Relaxed structures: Pm-3m Ni3Ge(111) on P63/mmc AuSn(0001)

3 cells of Ni3Ge(111) on 4 of AuSn(0001), with [11-2] along [11-20]; the film is strained by +0.4% and +0.4% in the plane and −0.2% along its normal. The learned potential PET-MAD placed the film on the substrate, for up to three pairs of terminations. DFT then relaxed up to 6 Å on each side of the interface, with the rest of the substrate held and the rest of the film rigid, and the same atoms of each slab alone.

The interface (20 Au, 18 Ge, 54 Ni and 20 Sn atoms), relaxed in r2SCAN+rVV10:
112
Lattice="8.6686 0 0 -4.3343 7.5072 0 0 0 38.4" pbc="T T F"
Sn 2.16 1.251 6.948
Sn 6.495 1.251 6.948
Sn -0.007 5.005 6.948
Sn 4.328 5.005 6.948
Au 4.328 0 8.134
Au 8.662 0 8.134
Au 2.161 3.754 8.134
Au 6.495 3.754 8.134
Sn -0.003 2.502 9.582
Sn 4.331 2.502 9.582
Sn -2.17 6.256 9.582
Sn 2.164 6.256 9.582
Au 4.332 0 11.012
Au 8.666 0 11.012
Au 2.165 3.753 11.012
Au 6.499 3.753 11.012
Sn 2.167 1.251 12.42
Sn 6.501 1.251 12.42
Sn 0 5.005 12.42
Sn 4.334 5.005 12.42
Au 0 0 13.817
Au 4.334 0 13.817
Au -2.167 3.754 13.817
Au 2.167 3.754 13.817
Sn 2.204 6.297 15.097
Sn 4.179 2.55 15.212
Sn -0.013 2.598 15.185
Sn -2.232 6.297 15.218
Au 4.218 0.136 16.578
Au 0.059 0.153 16.62
Au 6.141 3.862 16.65
Au 3.224 4.582 17.051
Sn 0.444 4.814 17.215
Sn 6.502 1.223 17.912
Sn 2.103 0.499 18.598
Au 1.713 3.119 19.087
Au -1.144 3.685 19.099
Au 3.636 6.685 19.092
Au 0.341 6.801 19.141
Sn 4.747 4.072 19.193
Ni 1.94 1.542 21.176
Ni -0.297 5.359 21.218
Ni 1.908 6.63 21.23
Ni 4.092 0.386 21.347
Ni 8.393 0.377 21.327
Ni 4.018 2.833 21.262
Ni -0.222 2.852 21.313
Ni 6.231 4.085 21.34
Ni 4.088 5.409 21.311
Ge 6.231 1.605 21.351
Ge 1.89 4.202 21.42
Ge -2.414 6.607 21.381
Ni 2.61 0.399 23.338
Ni 6.941 0.357 23.343
Ge 0.464 1.615 23.3
Ni 2.598 2.865 23.302
Ni 6.979 2.87 23.347
Ni 0.438 4.146 23.346
Ge 4.781 4.112 23.313
Ni -1.704 5.373 23.346
Ge 0.454 6.619 23.281
Ni 4.774 1.65 23.354
Ni 2.636 5.394 23.353
Ni 4.786 6.631 23.357
Ni 7.688 1.618 25.348
Ni 1.177 2.873 25.343
Ni 3.348 4.116 25.344
Ni -0.984 6.636 25.346
Ni 1.177 0.376 25.359
Ni 5.508 0.372 25.35
Ge 3.344 1.625 25.376
Ni 5.52 2.881 25.355
Ge -0.99 4.127 25.383
Ni 1.177 5.385 25.357
Ni 5.51 5.376 25.352
Ge 3.344 6.633 25.384
Ni 4.07 0.375 27.387
Ni 8.398 0.373 27.385
Ni 1.9 1.622 27.385
Ge 6.236 1.626 27.379
Ni -0.265 2.877 27.387
Ni 4.064 2.875 27.385
Ge 1.902 4.128 27.379
Ni 6.235 4.125 27.385
Ni -0.271 5.378 27.385
Ni 4.07 5.38 27.387
Ge -2.433 6.631 27.379
Ni 1.9 6.627 27.385
Ni 2.627 0.379 29.398
Ni 6.957 0.366 29.398
Ge 0.457 1.625 29.405
Ni 4.78 1.629 29.399
Ni 2.622 2.869 29.398
Ni 6.962 2.881 29.398
Ni 0.446 4.132 29.399
Ge 4.792 4.127 29.405
Ni -1.712 5.371 29.398
Ni 2.627 5.383 29.398
Ge 0.457 6.63 29.405
Ni 4.78 6.634 29.399
Ni 1.176 0.379 31.381
Ni 5.51 0.372 31.38
Ni 7.688 1.627 31.377
Ni 1.176 2.875 31.38
Ni 5.51 2.881 31.381
Ni 3.354 4.13 31.377
Ni 1.176 5.383 31.381
Ni 5.51 5.377 31.38
Ni -0.98 6.632 31.377
Ge 3.343 1.627 31.488
Ge -0.992 4.129 31.488
Ge 3.343 6.631 31.488

The strained slab of Pm-3m Ni3Ge(111) alone (18 Ge and 54 Ni atoms), relaxed in r2SCAN+rVV10:
72
Lattice="8.6686 0 0 -4.3343 7.5072 0 0 0 24" pbc="T T F"
Ge 6.217 1.596 6.851
Ge 1.883 4.098 6.851
Ge -2.451 6.601 6.851
Ni 4.052 0.35 6.978
Ni 8.39 0.355 6.973
Ni 1.887 1.6 6.978
Ni -0.282 2.853 6.978
Ni 4.056 2.857 6.973
Ni 6.222 4.103 6.978
Ni -0.278 5.359 6.973
Ni 4.052 5.355 6.978
Ni 1.887 6.605 6.978
Ni 2.605 0.344 8.961
Ni 6.944 0.352 8.962
Ge 0.443 1.602 8.952
Ni 4.777 1.602 8.961
Ni 6.939 2.846 8.961
Ni 2.609 2.854 8.962
Ni 0.443 4.104 8.961
Ge 4.777 4.105 8.952
Ni 2.605 5.349 8.961
Ni -1.725 5.357 8.962
Ge 0.443 6.607 8.952
Ni 4.777 6.607 8.961
Ni 5.499 0.35 10.983
Ni 1.161 0.351 10.983
Ge 3.331 1.6 10.984
Ni 7.668 1.601 10.983
Ni 1.165 2.852 10.983
Ni 5.495 2.854 10.983
Ge -1.004 4.102 10.984
Ni 3.334 4.104 10.983
Ni 1.161 5.356 10.983
Ni 5.499 5.354 10.983
Ni -1 6.606 10.983
Ge 3.331 6.605 10.984
Ni 8.384 0.349 13.01
Ni 4.056 0.351 13.012
Ni 1.887 1.599 13.011
Ge 6.222 1.602 13.005
Ni -0.278 2.854 13.012
Ni 4.05 2.852 13.01
Ge 1.888 4.105 13.005
Ni 6.221 4.101 13.011
Ni -0.284 5.354 13.01
Ni 4.056 5.356 13.012
Ge -2.446 6.607 13.005
Ni 1.887 6.604 13.011
Ni 6.943 0.343 15.023
Ni 2.614 0.355 15.023
Ge 0.444 1.601 15.03
Ni 4.766 1.606 15.025
Ni 2.608 2.845 15.023
Ni 6.948 2.858 15.023
Ni 0.432 4.108 15.025
Ge 4.778 4.104 15.03
Ni -1.726 5.348 15.023
Ni 2.614 5.36 15.023
Ge 0.444 6.606 15.03
Ni 4.766 6.611 15.025
Ni 5.496 0.349 17.005
Ni 1.162 0.355 17.007
Ni 7.675 1.604 17.002
Ni 1.162 2.851 17.005
Ni 5.497 2.858 17.007
Ni 3.34 4.106 17.002
Ni 1.162 5.36 17.007
Ni 5.496 5.354 17.005
Ni -0.994 6.608 17.002
Ge 3.329 1.603 17.113
Ge -1.005 4.106 17.113
Ge 3.329 6.608 17.113

The interface (20 Au, 18 Ge, 54 Ni and 20 Sn atoms), relaxed in r2SCAN+rVV10:
112
Lattice="8.6686 0 0 -4.3343 7.5072 0 0 0 38.4" pbc="T T F"
Au 2.161 3.743 6.774
Au 6.495 3.743 6.774
Au -0.006 7.496 6.774
Au 4.328 7.496 6.774
Sn 2.162 1.244 7.945
Sn 6.497 1.244 7.945
Sn -0.005 4.998 7.945
Sn 4.33 4.998 7.945
Au 0.003 0.003 9.583
Au 4.337 0.003 9.583
Au -2.165 3.757 9.583
Au 2.17 3.757 9.583
Sn 0.002 2.504 10.942
Sn 4.337 2.504 10.942
Sn -2.165 6.258 10.942
Sn 2.169 6.258 10.942
Au 0 0 12.382
Au 4.334 0 12.382
Au -2.167 3.754 12.382
Au 2.167 3.754 12.382
Sn 2.167 1.251 13.778
Sn 6.501 1.251 13.778
Sn 0 5.005 13.778
Sn 4.334 5.005 13.778
Au 4.35 0.044 15.165
Au -2.135 3.71 15.153
Au 4.265 7.487 15.16
Au 2.16 3.762 15.278
Sn -2.212 6.271 16.441
Sn 0.074 2.459 16.525
Sn 4.308 2.663 16.567
Sn 1.999 6.186 16.59
Au -1.9 3.736 17.948
Au 4.117 7.314 17.937
Au 4.171 0.303 17.963
Au 2.193 3.799 19.126
Sn 1.8 1.058 19.209
Sn 6.475 1.271 19.243
Sn 4.708 4.917 19.208
Sn -0.059 5.401 19.187
Ni 5.759 0.025 21.428
Ni -0.725 1.278 21.432
Ni 1.451 2.508 21.399
Ni 5.768 2.546 21.427
Ni 3.619 3.828 21.405
Ni 1.394 5.04 21.395
Ni 1.438 0.029 21.489
Ni -2.888 5.045 21.483
Ni -0.743 6.301 21.463
Ge 3.656 1.288 21.563
Ge -0.762 3.736 21.558
Ge 3.574 6.339 21.57
Ni 4.338 0.033 23.517
Ni -0.008 0.051 23.523
Ni 2.157 1.303 23.505
Ge 6.496 1.286 23.464
Ni 0.017 2.529 23.491
Ni 4.328 2.569 23.491
Ni -2.184 3.783 23.517
Ge 2.159 3.789 23.458
Ni 0.001 5.042 23.491
Ni 4.32 5.033 23.505
Ge -2.174 6.295 23.501
Ni 2.137 6.276 23.494
Ni 2.881 0.041 25.515
Ni 7.202 0.033 25.512
Ni 5.054 1.301 25.51
Ni -1.441 2.529 25.51
Ni 2.882 2.547 25.512
Ni 0.719 3.791 25.509
Ni -1.447 5.042 25.512
Ni 2.878 5.04 25.513
Ni -3.619 6.288 25.516
Ge 0.713 6.291 25.55
Ge 0.717 1.287 25.551
Ge 5.051 3.79 25.552
Ni 5.768 0.036 27.549
Ni -0.73 1.285 27.549
Ge 3.606 1.289 27.543
Ni 1.434 2.538 27.549
Ge -0.728 3.791 27.543
Ni 3.605 3.788 27.549
Ni -2.901 5.041 27.549
Ni -0.73 6.29 27.549
Ge 3.606 6.293 27.543
Ni 1.44 0.038 27.551
Ni 5.774 2.54 27.551
Ni 1.44 5.043 27.551
Ni -0.003 0.042 29.561
Ni 4.327 0.029 29.562
Ni 2.15 1.292 29.563
Ge 6.496 1.288 29.569
Ni -0.008 2.532 29.562
Ni 4.332 2.544 29.561
Ni -2.184 3.795 29.563
Ge 2.162 3.79 29.569
Ni -0.003 5.046 29.561
Ni 4.327 5.034 29.562
Ge -2.173 6.292 29.569
Ni 2.15 6.297 29.563
Ni 2.88 0.035 31.544
Ni 7.215 0.042 31.545
Ni 5.058 1.29 31.541
Ni -1.454 2.538 31.544
Ni 2.88 2.544 31.545
Ni 0.724 3.792 31.541
Ni -1.454 5.046 31.545
Ni 2.88 5.04 31.544
Ni -3.61 6.295 31.541
Ge 0.713 1.289 31.652
Ge 5.047 3.792 31.652
Ge 0.713 6.294 31.652
